Relaxed structures from a DFT study of the reaction SnCl4(g) + H* → SnCl3* + HCl(g) (exchange with a surface group; the two bonds swap partners) at a surface Si atom on H-covered Si(001)-2×1

They can include metastable forms and reference structures, such as a clean host or a free molecule. Learned potentials proposed many of the starting structures, and made any amorphous part.

A slab (Cl4H48Si112Sn), relaxed in r2SCAN+rVV10 with the first 64 atoms held:
165
Lattice="15.3748 0 0 0 15.3748 0 0 0 27.5" pbc="T T F"
H 1.922 0.789 6
H 5.766 0.789 6
H 9.609 0.789 6
H 13.453 0.789 6
H 1.922 3.055 6
H 5.766 3.055 6
H 9.609 3.055 6
H 13.453 3.055 6
H 1.922 4.633 6
H 5.766 4.633 6
H 9.609 4.633 6
H 13.453 4.633 6
H 1.922 6.899 6
H 5.766 6.899 6
H 9.609 6.899 6
H 13.453 6.899 6
H 1.922 8.476 6
H 5.766 8.476 6
H 9.609 8.476 6
H 13.453 8.476 6
H 1.922 10.742 6
H 5.766 10.742 6
H 9.609 10.742 6
H 13.453 10.742 6
H 1.922 12.32 6
H 5.766 12.32 6
H 9.609 12.32 6
H 13.453 12.32 6
H 1.922 14.586 6
H 5.766 14.586 6
H 9.609 14.586 6
H 13.453 14.586 6
Si 1.922 1.922 6.968
Si 5.766 1.922 6.968
Si 9.609 1.922 6.968
Si 13.453 1.922 6.968
Si 1.922 5.766 6.968
Si 5.766 5.766 6.968
Si 9.609 5.766 6.968
Si 13.453 5.766 6.968
Si 1.922 9.609 6.968
Si 5.766 9.609 6.968
Si 9.609 9.609 6.968
Si 13.453 9.609 6.968
Si 1.922 13.453 6.968
Si 5.766 13.453 6.968
Si 9.609 13.453 6.968
Si 13.453 13.453 6.968
Si 0 1.922 8.327
Si 3.844 1.922 8.327
Si 7.687 1.922 8.327
Si 11.531 1.922 8.327
Si 0 5.766 8.327
Si 3.844 5.766 8.327
Si 7.687 5.766 8.327
Si 11.531 5.766 8.327
Si 0 9.609 8.327
Si 3.844 9.609 8.327
Si 7.687 9.609 8.327
Si 11.531 9.609 8.327
Si 0 13.453 8.327
Si 3.844 13.453 8.327
Si 7.687 13.453 8.327
Si 11.531 13.453 8.327
Si 3.877 0 9.684
Si 7.654 0 9.684
Si 11.565 0 9.682
Si 15.343 0 9.682
Si 3.877 3.844 9.685
Si 7.653 3.844 9.685
Si 11.563 3.843 9.682
Si 15.344 3.844 9.683
Si 3.878 7.687 9.687
Si 7.653 7.687 9.687
Si 11.561 7.687 9.684
Si 15.345 7.687 9.684
Si 3.877 11.531 9.685
Si 7.653 11.531 9.685
Si 11.563 11.531 9.682
Si 15.344 11.531 9.683
Si 1.922 0 10.955
Si 9.61 0 10.955
Si 1.923 3.844 10.958
Si 9.608 3.844 10.957
Si 1.924 7.687 10.962
Si 9.607 7.687 10.962
Si 1.923 11.53 10.958
Si 9.609 11.531 10.957
Si 5.766 0 11.127
Si 13.454 0 11.121
Si 5.765 3.847 11.131
Si 13.453 3.84 11.119
Si 5.765 7.687 11.134
Si 13.453 7.687 11.121
Si 5.765 11.528 11.131
Si 13.453 11.534 11.119
Si 1.921 1.921 12.271
Si 9.611 1.921 12.271
Si 1.925 5.764 12.278
Si 9.607 5.763 12.277
Si 1.925 9.611 12.278
Si 9.607 9.611 12.277
Si 1.921 13.454 12.271
Si 9.611 13.454 12.271
Si 5.766 1.922 12.529
Si 13.454 1.92 12.522
Si 5.763 5.766 12.541
Si 13.453 5.762 12.516
Si 5.763 9.608 12.54
Si 13.453 9.613 12.516
Si 5.766 13.452 12.529
Si 13.454 13.455 12.522
Si 0.107 1.92 13.763
Si 3.732 1.921 13.766
Si 7.8 1.92 13.765
Si 11.425 1.919 13.762
Si 0.102 5.761 13.759
Si 3.731 5.765 13.785
Si 7.797 5.758 13.779
Si 11.428 5.761 13.759
Si 0.102 9.614 13.759
Si 3.731 9.61 13.785
Si 7.797 9.616 13.779
Si 11.429 9.614 13.759
Si 0.107 13.455 13.763
Si 3.732 13.454 13.766
Si 7.8 13.454 13.765
Si 11.425 13.455 13.762
Si 0.716 0 14.985
Si 3.124 0 14.986
Si 8.408 0 14.985
Si 10.817 0 14.984
Si 0.708 3.842 14.983
Si 3.115 3.836 14.99
Si 8.419 3.834 14.99
Si 10.825 3.841 14.982
Si 0.69 7.687 14.974
Si 3.092 7.688 14.99
Si 8.436 7.688 14.967
Si 10.838 7.687 14.976
Si 0.708 11.533 14.983
Si 3.115 11.539 14.99
Si 8.418 11.54 14.991
Si 10.825 11.534 14.983
H 0.178 0 16.378
H 3.659 0 16.38
H 7.873 0 16.379
H 11.354 0 16.377
H 0.17 3.841 16.376
H 3.635 3.813 16.389
H 7.901 3.811 16.389
H 11.362 3.842 16.375
H 0.155 7.687 16.368
H 3.567 7.689 16.402
H 7.952 7.688 16.378
H 11.361 7.688 16.374
H 0.17 11.533 16.376
H 11.363 11.533 16.375
H 3.636 11.561 16.388
H 7.9 11.562 16.389
Cl 5.757 5.768 17.352
Cl 5.76 9.598 17.373
Sn 6.151 7.676 18.578
Cl 8.299 7.668 19.396
Cl 4.693 7.665 20.355

A slab (Cl4H48Si112Sn), relaxed in r2SCAN+rVV10 with the first 64 atoms held:
165
Lattice="15.3748 0 0 0 15.3748 0 0 0 27.5" pbc="T T F"
H 1.922 0.789 6
H 5.766 0.789 6
H 9.609 0.789 6
H 13.453 0.789 6
H 1.922 3.055 6
H 5.766 3.055 6
H 9.609 3.055 6
H 13.453 3.055 6
H 1.922 4.633 6
H 5.766 4.633 6
H 9.609 4.633 6
H 13.453 4.633 6
H 1.922 6.899 6
H 5.766 6.899 6
H 9.609 6.899 6
H 13.453 6.899 6
H 1.922 8.476 6
H 5.766 8.476 6
H 9.609 8.476 6
H 13.453 8.476 6
H 1.922 10.742 6
H 5.766 10.742 6
H 9.609 10.742 6
H 13.453 10.742 6
H 1.922 12.32 6
H 5.766 12.32 6
H 9.609 12.32 6
H 13.453 12.32 6
H 1.922 14.586 6
H 5.766 14.586 6
H 9.609 14.586 6
H 13.453 14.586 6
Si 1.922 1.922 6.968
Si 5.766 1.922 6.968
Si 9.609 1.922 6.968
Si 13.453 1.922 6.968
Si 1.922 5.766 6.968
Si 5.766 5.766 6.968
Si 9.609 5.766 6.968
Si 13.453 5.766 6.968
Si 1.922 9.609 6.968
Si 5.766 9.609 6.968
Si 9.609 9.609 6.968
Si 13.453 9.609 6.968
Si 1.922 13.453 6.968
Si 5.766 13.453 6.968
Si 9.609 13.453 6.968
Si 13.453 13.453 6.968
Si 0 1.922 8.327
Si 3.844 1.922 8.327
Si 7.687 1.922 8.327
Si 11.531 1.922 8.327
Si 0 5.766 8.327
Si 3.844 5.766 8.327
Si 7.687 5.766 8.327
Si 11.531 5.766 8.327
Si 0 9.609 8.327
Si 3.844 9.609 8.327
Si 7.687 9.609 8.327
Si 11.531 9.609 8.327
Si 0 13.453 8.327
Si 3.844 13.453 8.327
Si 7.687 13.453 8.327
Si 11.531 13.453 8.327
Si 3.876 0 9.683
Si 7.654 0 9.684
Si 11.565 0 9.683
Si 15.342 0 9.684
Si 3.876 3.844 9.684
Si 7.654 3.844 9.684
Si 11.565 3.844 9.683
Si 15.342 3.844 9.684
Si 3.876 7.687 9.684
Si 7.655 7.688 9.685
Si 11.564 7.687 9.685
Si 15.341 7.687 9.685
Si 3.876 11.531 9.684
Si 7.654 11.531 9.684
Si 11.565 11.531 9.684
Si 15.342 11.531 9.684
Si 1.922 0 10.958
Si 9.611 0 10.955
Si 1.922 3.844 10.959
Si 9.61 3.843 10.956
Si 1.922 7.687 10.959
Si 9.609 7.687 10.96
Si 1.922 11.531 10.959
Si 9.61 11.532 10.956
Si 5.764 0 11.124
Si 13.453 0 11.127
Si 5.765 3.843 11.125
Si 13.453 3.843 11.126
Si 5.765 7.687 11.126
Si 13.452 7.687 11.128
Si 5.765 11.531 11.125
Si 13.453 11.531 11.126
Si 1.922 1.922 12.274
Si 9.61 1.921 12.271
Si 1.922 5.766 12.275
Si 9.61 5.762 12.273
Si 1.922 9.609 12.275
Si 9.611 9.612 12.274
Si 1.922 13.453 12.274
Si 9.61 13.454 12.271
Si 5.764 1.921 12.525
Si 13.453 1.922 12.529
Si 5.764 5.765 12.527
Si 13.453 5.764 12.529
Si 5.764 9.61 12.527
Si 13.453 9.611 12.529
Si 5.764 13.453 12.525
Si 13.453 13.453 12.529
Si 0.109 1.922 13.768
Si 3.735 1.922 13.768
Si 7.797 1.92 13.761
Si 11.42 1.922 13.768
Si 0.109 5.765 13.769
Si 3.734 5.766 13.769
Si 7.796 5.759 13.765
Si 11.421 5.763 13.768
Si 0.11 9.609 13.769
Si 3.735 9.609 13.77
Si 7.796 9.616 13.766
Si 11.422 9.612 13.77
Si 0.109 13.453 13.768
Si 3.734 13.453 13.767
Si 7.797 13.454 13.761
Si 11.42 13.453 13.767
Si 0.718 0 14.988
Si 3.126 0 14.987
Si 8.403 0 14.983
Si 10.811 0 14.986
Si 0.718 3.843 14.988
Si 3.127 3.843 14.988
Si 8.4 3.838 14.988
Si 10.809 3.842 14.991
Si 0.718 7.687 14.989
Si 3.127 7.687 14.99
Si 8.414 7.687 14.966
Si 10.823 7.687 14.987
Si 0.718 11.531 14.988
Si 3.127 11.532 14.988
Si 8.4 11.537 14.988
Si 10.809 11.533 14.992
H 7.842 7.686 16.346
H 0.183 -0.001 16.381
H 3.662 0 16.381
H 7.865 -0.001 16.376
H 11.345 -0.001 16.38
H 0.183 3.843 16.382
H 3.663 3.844 16.382
H 7.848 3.822 16.374
H 11.35 3.837 16.383
H 0.182 7.687 16.383
H 3.663 7.687 16.384
H 11.372 7.685 16.372
H 0.183 11.531 16.382
H 3.662 11.533 16.382
H 11.35 11.541 16.384
H 7.848 11.552 16.374
Cl 9.511 5.789 18.279
Cl 9.52 9.586 18.269
Cl 6.288 7.697 18.86
Sn 8.566 7.692 19.163
Cl 8.986 7.697 21.423

A slab (Cl4H48Si112Sn), relaxed in r2SCAN+rVV10 with the first 64 atoms held:
165
Lattice="15.3748 0 0 0 15.3748 0 0 0 27.5" pbc="T T F"
H 1.922 0.789 6
H 5.766 0.789 6
H 9.609 0.789 6
H 13.453 0.789 6
H 1.922 3.055 6
H 5.766 3.055 6
H 9.609 3.055 6
H 13.453 3.055 6
H 1.922 4.633 6
H 5.766 4.633 6
H 9.609 4.633 6
H 13.453 4.633 6
H 1.922 6.899 6
H 5.766 6.899 6
H 9.609 6.899 6
H 13.453 6.899 6
H 1.922 8.476 6
H 5.766 8.476 6
H 9.609 8.476 6
H 13.453 8.476 6
H 1.922 10.742 6
H 5.766 10.742 6
H 9.609 10.742 6
H 13.453 10.742 6
H 1.922 12.32 6
H 5.766 12.32 6
H 9.609 12.32 6
H 13.453 12.32 6
H 1.922 14.586 6
H 5.766 14.586 6
H 9.609 14.586 6
H 13.453 14.586 6
Si 1.922 1.922 6.968
Si 5.766 1.922 6.968
Si 9.609 1.922 6.968
Si 13.453 1.922 6.968
Si 1.922 5.766 6.968
Si 5.766 5.766 6.968
Si 9.609 5.766 6.968
Si 13.453 5.766 6.968
Si 1.922 9.609 6.968
Si 5.766 9.609 6.968
Si 9.609 9.609 6.968
Si 13.453 9.609 6.968
Si 1.922 13.453 6.968
Si 5.766 13.453 6.968
Si 9.609 13.453 6.968
Si 13.453 13.453 6.968
Si 0 1.922 8.327
Si 3.844 1.922 8.327
Si 7.687 1.922 8.327
Si 11.531 1.922 8.327
Si 0 5.766 8.327
Si 3.844 5.766 8.327
Si 7.687 5.766 8.327
Si 11.531 5.766 8.327
Si 0 9.609 8.327
Si 3.844 9.609 8.327
Si 7.687 9.609 8.327
Si 11.531 9.609 8.327
Si 0 13.453 8.327
Si 3.844 13.453 8.327
Si 7.687 13.453 8.327
Si 11.531 13.453 8.327
Si 3.876 0 9.683
Si 7.654 0 9.683
Si 11.566 -0.001 9.681
Si 15.343 0 9.683
Si 3.877 3.845 9.686
Si 7.654 3.845 9.686
Si 11.562 3.845 9.685
Si 15.343 3.845 9.685
Si 3.877 7.686 9.686
Si 7.654 7.686 9.686
Si 11.562 7.686 9.685
Si 15.342 7.687 9.685
Si 3.876 11.531 9.683
Si 7.654 11.531 9.683
Si 11.565 11.532 9.682
Si 15.342 11.532 9.683
Si 1.922 0 10.957
Si 1.923 3.846 10.96
Si 9.608 3.847 10.961
Si 1.922 7.686 10.96
Si 9.607 7.683 10.962
Si 1.922 11.532 10.957
Si 9.61 11.533 10.953
Si 9.611 15.372 10.953
Si 5.765 -0.001 11.125
Si 13.454 -0.001 11.123
Si 5.765 3.847 11.131
Si 13.452 3.844 11.125
Si 5.766 7.684 11.13
Si 13.452 7.687 11.125
Si 5.764 11.532 11.125
Si 13.454 11.533 11.123
Si 1.922 1.921 12.272
Si 9.614 1.918 12.266
Si 1.925 5.766 12.281
Si 9.603 5.764 12.289
Si 1.92 9.611 12.272
Si 9.612 9.612 12.266
Si 1.922 13.453 12.274
Si 9.61 13.453 12.272
Si 5.764 1.921 12.525
Si 13.454 1.92 12.523
Si 5.765 5.765 12.543
Si 13.45 5.765 12.527
Si 5.763 9.61 12.525
Si 13.453 9.612 12.522
Si 5.765 13.453 12.527
Si 13.454 13.453 12.526
Si 0.108 1.92 13.764
Si 3.733 1.921 13.766
Si 7.801 1.916 13.754
Si 11.425 1.919 13.761
Si 0.105 5.766 13.766
Si 3.733 5.767 13.786
Si 7.793 5.76 13.795
Si 11.424 5.765 13.774
Si 0.106 9.612 13.764
Si 3.732 9.611 13.766
Si 7.798 9.616 13.755
Si 11.424 9.613 13.76
Si 0.109 13.453 13.767
Si 3.734 13.453 13.768
Si 7.798 13.453 13.766
Si 11.423 13.453 13.766
Si 0.717 0 14.986
Si 3.125 0 14.987
Si 8.407 0.001 14.983
Si 10.815 0 14.984
Si 0.709 3.842 14.984
Si 3.115 3.837 14.99
Si 8.415 3.822 14.988
Si 10.821 3.836 14.987
Si 0.707 7.69 14.984
Si 3.113 7.697 14.992
Si 8.417 7.702 14.976
Si 10.823 7.696 14.987
Si 0.717 11.532 14.986
Si 3.125 11.532 14.987
Si 8.406 11.531 14.983
Si 10.814 11.531 14.984
H 0.18 0.001 16.379
H 3.66 0.002 16.381
H 7.869 0.006 16.375
H 11.35 0.002 16.378
H 0.174 3.839 16.378
H 3.632 3.816 16.39
H 7.884 3.76 16.378
H 11.36 3.825 16.38
H 0.17 7.692 16.377
H 3.629 7.721 16.391
H 11.36 7.711 16.379
H 7.879 7.763 16.368
H 0.18 11.531 16.379
H 3.662 11.528 16.381
H 7.868 11.524 16.376
H 11.35 11.529 16.378
Cl 5.735 5.72 17.382
Cl 9.459 5.777 18.237
Sn 7.333 6.343 18.915
Cl 7.198 8.601 19.312
Cl 6.9 5.219 20.872

A slab (Cl3H47Si112Sn), relaxed in r2SCAN+rVV10 with the first 64 atoms held:
163
Lattice="15.3748 0 0 0 15.3748 0 0 0 27.5" pbc="T T F"
H 1.922 0.789 6
H 5.766 0.789 6
H 9.609 0.789 6
H 13.453 0.789 6
H 1.922 3.055 6
H 5.766 3.055 6
H 9.609 3.055 6
H 13.453 3.055 6
H 1.922 4.633 6
H 5.766 4.633 6
H 9.609 4.633 6
H 13.453 4.633 6
H 1.922 6.899 6
H 5.766 6.899 6
H 9.609 6.899 6
H 13.453 6.899 6
H 1.922 8.476 6
H 5.766 8.476 6
H 9.609 8.476 6
H 13.453 8.476 6
H 1.922 10.742 6
H 5.766 10.742 6
H 9.609 10.742 6
H 13.453 10.742 6
H 1.922 12.32 6
H 5.766 12.32 6
H 9.609 12.32 6
H 13.453 12.32 6
H 1.922 14.586 6
H 5.766 14.586 6
H 9.609 14.586 6
H 13.453 14.586 6
Si 1.922 1.922 6.968
Si 5.766 1.922 6.968
Si 9.609 1.922 6.968
Si 13.453 1.922 6.968
Si 1.922 5.766 6.968
Si 5.766 5.766 6.968
Si 9.609 5.766 6.968
Si 13.453 5.766 6.968
Si 1.922 9.609 6.968
Si 5.766 9.609 6.968
Si 9.609 9.609 6.968
Si 13.453 9.609 6.968
Si 1.922 13.453 6.968
Si 5.766 13.453 6.968
Si 9.609 13.453 6.968
Si 13.453 13.453 6.968
Si 0 1.922 8.327
Si 3.844 1.922 8.327
Si 7.687 1.922 8.327
Si 11.531 1.922 8.327
Si 0 5.766 8.327
Si 3.844 5.766 8.327
Si 7.687 5.766 8.327
Si 11.531 5.766 8.327
Si 0 9.609 8.327
Si 3.844 9.609 8.327
Si 7.687 9.609 8.327
Si 11.531 9.609 8.327
Si 0 13.453 8.327
Si 3.844 13.453 8.327
Si 7.687 13.453 8.327
Si 11.531 13.453 8.327
Si 3.877 0 9.685
Si 7.653 0 9.685
Si 11.565 0 9.683
Si 15.344 0 9.683
Si 3.874 3.843 9.684
Si 7.652 3.844 9.686
Si 11.567 3.843 9.681
Si 15.344 3.844 9.684
Si 3.874 7.687 9.685
Si 7.651 7.687 9.686
Si 11.564 7.687 9.683
Si 15.346 7.687 9.685
Si 3.874 11.531 9.684
Si 7.652 11.531 9.685
Si 11.565 11.532 9.682
Si 15.343 11.531 9.684
Si 1.922 0 10.959
Si 9.61 0 10.955
Si 1.923 3.845 10.962
Si 9.612 3.837 10.953
Si 1.923 7.687 10.965
Si 9.608 7.687 10.957
Si 1.922 11.531 10.96
Si 9.61 11.537 10.954
Si 5.765 0 11.129
Si 13.454 -0.001 11.122
Si 5.761 3.842 11.128
Si 13.454 3.841 11.123
Si 5.762 7.686 11.13
Si 13.454 7.688 11.123
Si 5.761 11.533 11.127
Si 13.453 11.534 11.123
Si 1.922 1.921 12.274
Si 9.612 1.919 12.274
Si 1.928 5.765 12.283
Si 9.616 5.76 12.266
Si 1.924 9.611 12.279
Si 9.614 9.613 12.268
Si 1.923 13.453 12.275
Si 9.61 13.455 12.273
Si 5.762 1.923 12.533
Si 13.456 1.919 12.523
Si 5.745 5.764 12.533
Si 13.458 5.764 12.52
Si 5.746 9.611 12.529
Si 13.457 9.611 12.521
Si 5.762 13.453 12.532
Si 13.456 13.455 12.525
Si 7.79 5.727 13.746
Si 7.787 9.647 13.748
Si 0.109 1.921 13.766
Si 3.73 1.924 13.773
Si 7.799 1.919 13.767
Si 11.427 1.918 13.763
Si 0.107 5.763 13.765
Si 3.727 5.767 13.799
Si 11.428 5.756 13.761
Si 0.107 9.613 13.766
Si 3.725 9.609 13.788
Si 11.427 9.619 13.763
Si 0.11 13.454 13.768
Si 3.731 13.452 13.774
Si 7.798 13.457 13.766
Si 11.425 13.457 13.763
Si 8.444 7.687 14.867
Si 0.716 0.001 14.988
Si 3.124 0.001 14.991
Si 8.408 0 14.99
Si 10.816 0 14.988
Si 0.709 3.841 14.988
Si 3.117 3.837 15.004
Si 8.422 3.832 14.996
Si 10.826 3.838 14.986
Si 0.699 7.688 14.983
Si 3.103 7.692 15.008
Si 10.846 7.686 14.982
Si 0.713 11.532 14.99
Si 3.123 11.534 15.002
Si 8.417 11.544 14.997
Si 10.822 11.538 14.988
H 0.176 0.002 16.38
H 3.659 0.002 16.384
H 7.872 0 16.382
H 11.355 0 16.379
H 0.162 3.84 16.377
H 3.634 3.814 16.401
H 7.902 3.833 16.391
H 11.362 3.847 16.378
H 0.154 7.689 16.372
H 3.595 7.708 16.41
H 11.313 7.686 16.397
H 0.169 11.531 16.38
H 3.651 11.542 16.396
H 7.888 11.541 16.389
H 11.36 11.535 16.379
Sn 7.291 7.631 17.171
Cl 5.793 5.826 17.329
Cl 5.9 9.487 17.536
Cl 8.619 7.456 19.081
